Relaxed structures: Fm-3m NaH(100) on Fm-3m MgSe(100)

5 cells of NaH(100) on 4 of MgSe(100), with [031] along [011]; the film is strained by +2.5% and +2.5% in the plane and −0.7% along its normal. The learned potential PET-MAD placed the film on the substrate, for up to three pairs of terminations. DFT then relaxed up to 6 Å on each side of the interface, with the rest of the substrate held and the rest of the film rigid, and the same atoms of each slab alone.

The interface (40 H, 28 Mg, 40 Na and 28 Se atoms), relaxed in r2SCAN+rVV10:
136
Lattice="7.7089 0 0 0 7.7089 0 0 0 50.4" pbc="T T F"
Se 1.933 1.92 7.439
Se 5.788 1.92 7.439
Se 1.933 5.774 7.439
Se 5.788 5.774 7.439
Mg 0.005 3.851 7.652
Mg 3.86 3.851 7.652
Mg 0.005 7.705 7.652
Mg 3.86 7.705 7.652
Mg 1.928 1.928 10.175
Mg 5.783 1.928 10.175
Mg 1.928 5.783 10.175
Mg 5.783 5.783 10.175
Se 3.853 3.852 10.282
Se 7.707 3.852 10.282
Se 3.853 7.706 10.282
Se 7.707 7.706 10.282
Mg 0 0 12.97
Mg 3.854 0 12.97
Se 1.927 1.927 12.97
Se 5.782 1.927 12.97
Mg 0 3.854 12.97
Mg 3.854 3.854 12.97
Se 1.927 5.782 12.97
Se 5.782 5.782 12.97
Se 0 0 15.695
Se 3.854 0 15.695
Mg 1.927 1.927 15.695
Mg 5.782 1.927 15.695
Se 0 3.854 15.695
Se 3.854 3.854 15.695
Mg 1.927 5.782 15.695
Mg 5.782 5.782 15.695
Mg 0 0 18.421
Mg 3.854 0 18.421
Se 1.927 1.927 18.421
Se 5.782 1.927 18.421
Mg 0 3.854 18.421
Mg 3.854 3.854 18.421
Se 1.927 5.782 18.421
Se 5.782 5.782 18.421
Se 3.87 0.012 21.146
Se 7.7 0.015 21.145
Se 3.867 3.84 21.147
Se 7.695 3.845 21.146
Mg 1.929 5.783 21.066
Mg 1.928 1.928 21.181
Mg 5.783 1.928 21.202
Mg 5.783 5.783 21.181
Se 1.931 5.788 23.651
Se 1.931 1.931 23.934
Mg 0.102 3.891 23.874
Mg 3.827 3.958 23.874
Se 5.786 5.788 23.934
Mg 0.035 7.618 23.875
Mg 3.762 7.683 23.874
Se 5.786 1.932 23.962
H 0.367 3.955 25.968
H 3.766 4.223 25.965
H 0.098 7.353 25.979
H 3.499 7.624 25.97
Na 1.935 5.792 26.342
Na 0.208 1.759 26.366
Na 3.66 2.114 26.364
Na 5.965 4.066 26.365
Na 5.609 7.517 26.366
H 5.788 1.938 27.026
H 0.508 1.234 28.838
H 3.379 2.661 28.844
Na 1.119 3.538 28.849
H 6.509 4.365 28.839
H 1.942 5.8 28.768
Na 7.389 6.627 28.842
H 5.081 7.235 28.842
Na 2.766 0.354 28.852
Na 4.204 4.979 28.854
Na 5.795 1.949 29.031
H 2.712 0.405 31.236
Na 0.4 1.176 31.236
H 5.796 1.947 31.236
Na 3.483 2.718 31.236
H 1.171 3.489 31.236
Na 6.567 4.26 31.236
H 4.254 5.031 31.236
Na 1.941 5.802 31.236
H 7.338 6.572 31.236
Na 5.025 7.343 31.236
Na 2.712 0.405 33.599
H 0.4 1.176 33.599
Na 5.796 1.947 33.599
H 3.483 2.718 33.599
Na 1.171 3.489 33.599
H 6.567 4.26 33.599
Na 4.254 5.031 33.599
H 1.941 5.802 33.599
Na 7.338 6.572 33.599
H 5.025 7.343 33.599
H 2.712 0.405 35.962
Na 0.4 1.176 35.962
H 5.796 1.947 35.962
Na 3.483 2.718 35.962
H 1.171 3.489 35.962
Na 6.567 4.26 35.962
H 4.254 5.031 35.962
Na 1.941 5.802 35.962
H 7.338 6.572 35.962
Na 5.025 7.343 35.962
Na 2.712 0.405 38.324
H 0.4 1.176 38.324
Na 5.796 1.947 38.324
H 3.483 2.718 38.324
Na 1.171 3.489 38.324
H 6.567 4.26 38.324
Na 4.254 5.031 38.324
H 1.941 5.802 38.324
Na 7.338 6.572 38.324
H 5.025 7.343 38.324
H 2.711 0.41 40.678
Na 0.409 1.184 40.681
H 5.794 1.952 40.678
Na 3.493 2.726 40.681
H 1.169 3.493 40.678
Na 6.577 4.268 40.681
H 4.253 5.035 40.678
Na 1.951 5.809 40.681
H 7.336 6.577 40.678
Na 5.035 7.351 40.681
Na 2.713 0.407 43.031
Na 5.796 1.949 43.031
Na 1.171 3.491 43.031
Na 4.255 5.032 43.031
Na 7.338 6.574 43.031
H 0.394 1.179 43.055
H 3.478 2.72 43.055
H 6.561 4.262 43.055
H 1.936 5.804 43.055
H 5.019 7.346 43.055

The strained slab of Fm-3m NaH(100) alone (40 H and 40 Na atoms), relaxed in r2SCAN+rVV10:
80
Lattice="7.7089 0 0 0 7.7089 0 0 0 30.24" pbc="T T F"
H 2.715 0.42 6.848
H 4.26 5.042 6.849
Na 0.409 1.189 6.869
H 5.798 1.96 6.85
Na 3.495 2.729 6.869
H 1.175 3.501 6.851
Na 6.577 4.269 6.869
Na 1.952 5.813 6.869
H 7.338 6.585 6.85
Na 5.036 7.355 6.869
Na 2.719 0.414 9.226
H 0.403 1.186 9.229
Na 5.804 1.955 9.237
H 3.488 2.734 9.229
Na 1.181 3.496 9.226
H 6.575 4.271 9.229
Na 4.263 5.04 9.226
H 1.946 5.814 9.226
Na 7.345 6.579 9.226
H 5.026 7.356 9.229
H 2.72 0.413 11.573
Na 0.407 1.184 11.573
H 5.803 1.955 11.573
Na 3.491 2.726 11.573
H 1.178 3.497 11.573
Na 6.574 4.268 11.573
H 4.261 5.038 11.573
Na 1.949 5.809 11.573
H 7.345 6.58 11.573
Na 5.032 7.351 11.573
Na 2.72 0.413 13.936
H 0.407 1.184 13.936
Na 5.803 1.955 13.936
H 3.491 2.726 13.936
Na 1.178 3.497 13.936
H 6.574 4.268 13.936
Na 4.261 5.038 13.936
H 1.949 5.809 13.936
Na 7.345 6.58 13.936
H 5.032 7.351 13.936
H 2.72 0.413 16.299
Na 0.407 1.184 16.299
H 5.803 1.955 16.299
Na 3.491 2.726 16.299
H 1.178 3.497 16.299
Na 6.574 4.268 16.299
H 4.261 5.038 16.299
Na 1.949 5.809 16.299
H 7.345 6.58 16.299
Na 5.032 7.351 16.299
Na 2.72 0.413 18.662
H 0.407 1.184 18.662
Na 5.803 1.955 18.662
H 3.491 2.726 18.662
Na 1.178 3.497 18.662
H 6.574 4.268 18.662
Na 4.261 5.038 18.662
H 1.949 5.809 18.662
Na 7.345 6.58 18.662
H 5.032 7.351 18.662
H 2.718 0.417 21.015
Na 0.417 1.192 21.019
H 5.802 1.959 21.015
Na 3.501 2.734 21.019
H 1.177 3.501 21.015
Na 6.584 4.275 21.019
H 4.26 5.043 21.015
Na 1.959 5.817 21.019
H 7.344 6.585 21.015
Na 5.042 7.359 21.019
Na 2.72 0.415 23.368
H 0.401 1.186 23.392
Na 5.804 1.956 23.368
H 3.485 2.728 23.392
Na 1.179 3.498 23.368
H 6.569 4.27 23.392
Na 4.262 5.04 23.368
H 1.943 5.812 23.392
Na 7.346 6.582 23.368
H 5.027 7.353 23.392
